Relaxed crystal structures

CuGaTeSe (I212121), relaxed in r2SCAN+rVV10:
{"group": "I2_12_12_1", "cell": {"a": 5.789, "b": 5.816, "c": 11.484}, "sites": [["Cu", "4c", 0, 0.25, 0.1121], ["Ga", "4c", 0, 0.25, 0.6184], ["Te", "4a", 0.7656, 0, 0.25], ["Se", "4b", 0.25, 0.0001, 0]]}

Co (P63/mmc), no spin, relaxed in r2SCAN+rVV10:
{"group": "P6_3/mmc", "cell": {"a": 2.417, "c": 3.9}, "sites": [["Co", "2c", "1/3", "2/3", 0.25]]}
